Relaxed surfaces of MoNa2O4 (Fd-3m)

Miller indices refer to the conventional cell with roughly a = 9.1 Å. A slab's termination, or an adsorbate's site, needn't be the most stable one. Unless it was free, the lattice is the bulk crystal's, which may come from another functional.

A (100) slab (6 Mo, 12 Na and 24 O atoms), relaxed in r2SCAN:
42
Lattice="6.4115 0 0 0 6.4115 0 0 0 28.4208" pbc="T T F"
Na 1.603 0.887 7.476
O 3.427 6.231 7.461
O 6.19 6.231 7.461
Mo 4.809 6.327 8.515
O 4.809 1.482 9.411
O 4.809 4.894 9.601
O 1.603 1.497 9.704
Na 0.037 3.268 9.721
Na 3.169 3.268 9.721
O 1.603 5.024 9.871
Mo 1.603 0.088 10.816
O 0.151 0.111 11.835
O 3.055 0.111 11.835
Na 4.809 1.676 11.887
Na 4.809 4.885 11.944
O 0.157 3.268 12.066
O 3.049 3.268 12.066
Mo 1.603 3.284 13.094
O 1.603 1.847 14.129
O 1.603 4.745 14.099
Na 0 0.097 14.21
Na 3.206 0.097 14.21
O 4.809 1.847 14.291
O 4.809 4.745 14.321
Mo 4.809 3.284 15.327
O 3.363 3.268 16.355
O 6.254 3.268 16.355
Na 1.603 1.676 16.534
Na 1.603 4.885 16.476
O 3.357 0.111 16.586
O 6.26 0.111 16.586
Mo 4.809 0.088 17.605
O 4.809 5.024 18.55
O 4.809 1.497 18.717
Na 3.243 3.268 18.7
Na 6.375 3.268 18.7
O 1.603 4.894 18.819
O 1.603 1.482 19.01
Mo 1.603 6.327 19.906
Na 4.809 0.887 20.945
O 0.221 6.231 20.96
O 2.985 6.231 20.96

A (100) slab (6 Mo, 12 Na and 24 O atoms), relaxed in r2SCAN with the first 20 atoms held:
42
Lattice="6.4115 0 0 0 6.4115 0 0 0 28.3113" pbc="T T F"
O 3.361 3.206 11.834
O 6.257 3.206 11.834
Na 1.603 1.603 11.944
Na 1.603 4.809 11.944
O 3.361 0 12.053
O 6.257 0 12.053
Mo 4.809 0 13.077
O 4.809 1.448 14.101
O 4.809 4.963 14.101
Na 0 3.206 14.21
Na 3.206 3.206 14.21
O 1.603 1.448 14.32
O 1.603 4.963 14.32
Mo 1.603 0 15.344
O 0.155 0 16.368
O 3.051 0 16.368
Na 4.809 1.603 16.477
Na 4.809 4.809 16.477
O 0.155 3.206 16.587
O 3.051 3.206 16.587
O 0.159 3.206 7.388
O 3.047 3.206 7.388
Na 4.809 1.805 7.459
Na 4.809 4.606 7.459
Mo 1.603 3.206 8.416
O 1.603 1.729 9.407
O 1.603 4.683 9.407
Na 3.237 0 9.836
Na 6.38 0 9.836
O 4.809 1.766 9.759
O 4.809 4.646 9.759
Mo 4.809 3.206 10.83
Mo 1.603 3.206 17.633
O 1.603 1.74 18.597
O 1.603 4.671 18.597
O 4.809 1.687 18.824
O 4.809 4.725 18.824
Na 0.047 0 18.948
Na 3.159 0 18.948
Mo 4.809 3.206 19.812
O 3.415 3.206 20.85
O 6.202 3.206 20.85

A (210) slab (12 Mo, 24 Na and 48 O atoms), relaxed in r2SCAN with the first 36 atoms held:
84
Lattice="9.0672 0 0 -4.5336 10.1374 0 0 0 28.7186" pbc="T T F"
Mo 7.934 1.521 11.825
O 0.109 5.02 12.185
Na 4.534 0 12.332
O 6.91 0.147 12.283
Na -2.267 5.069 12.332
O -2.376 9.991 12.381
O 4.424 5.118 12.479
Mo -3.4 8.617 12.839
O -0.109 1.979 13.199
Na 2.267 2.027 13.346
Na 0 7.096 13.346
O -2.376 7.243 13.297
O 2.376 6.949 13.395
O 4.643 2.076 13.492
Mo 3.4 5.576 13.852
O 4.643 9.075 14.212
O 2.376 4.202 14.31
O 6.691 3.908 14.408
Na 0 4.055 14.359
Na 2.267 9.124 14.359
O -0.109 9.173 14.506
Mo 5.667 2.534 14.866
O 4.424 6.033 15.226
O 6.691 1.161 15.324
O 2.376 0.867 15.422
Na 0 1.014 15.373
Na -2.267 6.082 15.373
O 0.109 6.131 15.52
Mo -1.133 9.631 15.88
O 4.643 2.992 16.24
O -2.157 8.257 16.338
Na 2.267 3.041 16.387
O 2.157 7.963 16.436
Na 4.534 8.11 16.387
O -0.109 3.09 16.534
Mo 1.133 6.589 16.894
O 4.469 0.046 7.533
O 6.444 1.899 8.317
O -0.62 7.01 8.257
Na 1.522 7.171 8.349
Mo 5.525 0.492 8.805
O 2.111 9.215 9.142
Na 7.244 3.801 9.158
Na 4.349 9.391 9.316
O 0.313 4.154 9.447
O -2.557 8.787 9.361
Mo -1.471 7.437 9.707
Na 2.224 0.895 10.214
O 4.521 0.956 10.237
O -2.435 5.976 10.153
O 2.231 6.009 10.29
O -0.085 1.111 10.481
Na 4.455 6.195 10.532
Mo 1.225 4.614 10.839
O -0.299 7.893 10.982
O 2.28 3.24 11.252
Na 2.162 8.16 11.258
O 6.914 2.898 11.351
Na 4.6 2.957 11.396
O 4.592 8.201 11.49
O -0.052 10.041 17.226
Na 4.49 5.091 17.272
O 2.14 5.206 17.348
O 6.831 4.934 17.445
O 0.277 0.049 17.603
Na 2.505 10.087 17.7
Mo -1.188 3.562 17.881
Na 4.646 1.907 18.181
O 6.847 2.209 18.334
O 0.08 6.994 18.277
Na -2.298 7.217 18.407
O 2.433 1.934 18.484
O 4.507 6.972 18.519
Mo 1.378 0.522 18.943
O -0.247 4.071 19.283
Na 0.118 9.039 19.274
O -2.105 9.298 19.408
Na 1.967 3.849 19.501
O 2.314 8.642 19.576
Mo 3.452 7.314 19.946
O 0.455 1.034 20.284
Na 0.279 5.975 20.326
O 2.492 5.854 20.374
O 4.458 7.72 21.265

A (110) slab (8 Mo, 16 Na and 32 O atoms), relaxed in r2SCAN:
56
Lattice="6.4115 0 0 0 9.0672 0 0 0 27.6429" pbc="T T F"
Na 4.809 2.83 7.397
O 1.603 4.144 7.47
O 4.809 4.966 7.468
O 0.112 2.153 8.81
O 3.093 2.153 8.81
Mo 1.603 3.185 8.877
Mo 4.809 5.822 8.979
O 3.378 6.863 9.04
O 6.239 6.863 9.04
Na 0.01 9.03 9.307
Na 3.195 9.03 9.307
O 1.603 4.239 10.318
O 4.809 4.647 10.345
Na 1.603 6.645 10.455
Na 4.809 2.311 10.557
O 1.603 0.074 10.864
O 4.809 9.022 10.879
Na 3.21 4.518 12.112
Na 6.407 4.518 12.112
O 0.149 2.147 12.229
O 3.057 2.147 12.229
O 3.36 6.905 12.219
O 6.257 6.905 12.219
Mo 1.603 1.135 12.285
Mo 4.809 7.924 12.277
O 1.603 0.134 13.747
Na 4.809 2.258 13.839
Na 1.603 6.792 13.804
O 4.809 8.904 13.753
O 1.603 4.37 13.889
O 4.809 4.668 13.896
O 0.155 2.371 15.424
O 3.051 2.371 15.424
Mo 1.603 3.39 15.366
Mo 4.809 5.668 15.358
O 3.355 6.68 15.414
O 6.263 6.68 15.414
Na 0.004 9.051 15.531
Na 3.202 9.051 15.531
O 1.603 4.488 16.764
O 4.809 4.607 16.779
Na 1.603 6.845 17.086
Na 4.809 2.112 17.188
O 1.603 0.113 17.298
O 4.809 8.772 17.325
Na 3.216 4.496 18.336
Na 6.401 4.496 18.336
O 0.172 2.329 18.603
O 3.034 2.329 18.603
Mo 1.603 1.288 18.664
O 3.318 6.686 18.833
O 6.299 6.686 18.833
Mo 4.809 7.719 18.766
O 1.603 0.432 20.175
Na 1.603 7.363 20.246
O 4.809 8.678 20.173

A (310) slab (16 Mo, 32 Na and 64 O atoms), relaxed in r2SCAN with the first 46 atoms held:
112
Lattice="9.0672 0 0 0 14.3365 0 0 0 27.4459" pbc="T T F"
Na 2.267 0.717 11.572
Mo 1.133 4.301 11.572
Na 2.267 7.885 11.572
Mo 3.4 11.469 11.572
O 8.958 0.786 11.711
O 4.643 7.954 11.711
O 2.157 3.006 12.22
O 2.376 10.174 12.22
Na 4.534 2.867 12.289
Na 0 10.036 12.289
O 6.91 2.729 12.359
O 6.691 9.897 12.359
O 0.109 4.949 12.868
O 4.424 12.117 12.868
Mo 7.934 1.434 13.006
Na 6.8 5.018 13.006
Mo 5.667 8.602 13.006
Na 6.8 12.186 13.006
O 4.424 5.087 13.145
O 0.109 12.255 13.145
Na 4.534 0 13.723
O 6.91 0.138 13.654
Na 0 7.168 13.723
O 6.691 7.307 13.654
O 2.376 7.03 13.792
O 2.157 14.198 13.792
O 8.958 2.081 14.301
O 4.643 9.249 14.301
Na 2.267 2.15 14.44
Mo 3.4 5.735 14.44
Na 2.267 9.319 14.44
Mo 1.133 12.903 14.44
O 4.643 2.22 14.578
O 8.958 9.388 14.578
O 2.376 4.439 15.087
O 2.157 11.608 15.087
O 6.691 4.162 15.226
Na 0 4.301 15.157
O 6.91 11.331 15.226
Na 4.534 11.469 15.157
O 4.424 6.382 15.735
O 0.109 13.55 15.735
Mo 5.667 2.867 15.873
Na 6.8 6.451 15.873
Mo 7.934 10.036 15.873
Na 6.8 13.62 15.873
O 4.301 2.424 7.354
O 0.233 9.593 7.354
O 2.302 4.317 8.041
O 2.232 11.485 8.041
Na 0.091 4.373 8.067
Na 4.443 11.542 8.067
Mo 3.315 2.969 8.64
O 8.682 6.446 8.629
Mo 1.218 10.137 8.64
O 4.918 13.615 8.629
Na 1.859 6.537 8.724
Na 2.675 13.706 8.724
O 2.257 1.585 9.174
O 2.277 8.753 9.174
O 6.907 1.248 9.369
O 6.694 8.416 9.369
Na 0.036 1.551 9.654
Na 4.498 8.72 9.654
O 4.386 3.567 9.947
O 0.147 10.735 9.947
Mo 7.741 7.119 9.971
Mo 5.86 14.287 9.971
Na 6.709 3.443 10.207
Na 6.892 10.612 10.207
O 0.075 3.698 10.256
O 4.459 10.866 10.256
O 6.735 5.799 10.62
O 6.865 12.967 10.62
O 2.123 5.609 10.879
O 2.411 12.778 10.879
Na 4.449 5.689 11.035
Na 0.085 12.857 11.035
O 4.752 0.586 11.196
O 8.849 7.754 11.196
O 0.242 6.571 15.962
O 4.291 13.739 15.962
O 6.674 1.552 16.507
O 6.926 8.721 16.507
O 2.177 1.382 16.603
Na 8.973 1.524 16.621
O 2.357 8.551 16.603
Na 4.628 8.692 16.621
O 4.607 3.491 17.111
O 8.993 10.659 17.111
Mo 3.174 0.025 17.233
Mo 1.36 7.194 17.233
O 9.009 3.704 17.359
O 4.592 10.872 17.359
Na 2.254 3.628 17.457
Na 2.28 10.796 17.457
O 2.44 5.926 17.825
O 2.093 13.095 17.825
Na 4.651 5.468 18.129
Na 8.95 12.637 18.129
O 6.894 5.755 18.161
O 6.706 12.923 18.161
O 4.071 0.657 18.564
O 0.463 7.826 18.564
Mo 7.955 4.357 18.69
Mo 5.645 11.525 18.69
Na 6.205 0.915 18.904
Na 7.396 8.083 18.904
O 6.961 3.025 19.245
O 6.64 10.193 19.245
O 8.966 4.874 19.968
O 4.635 12.043 19.968
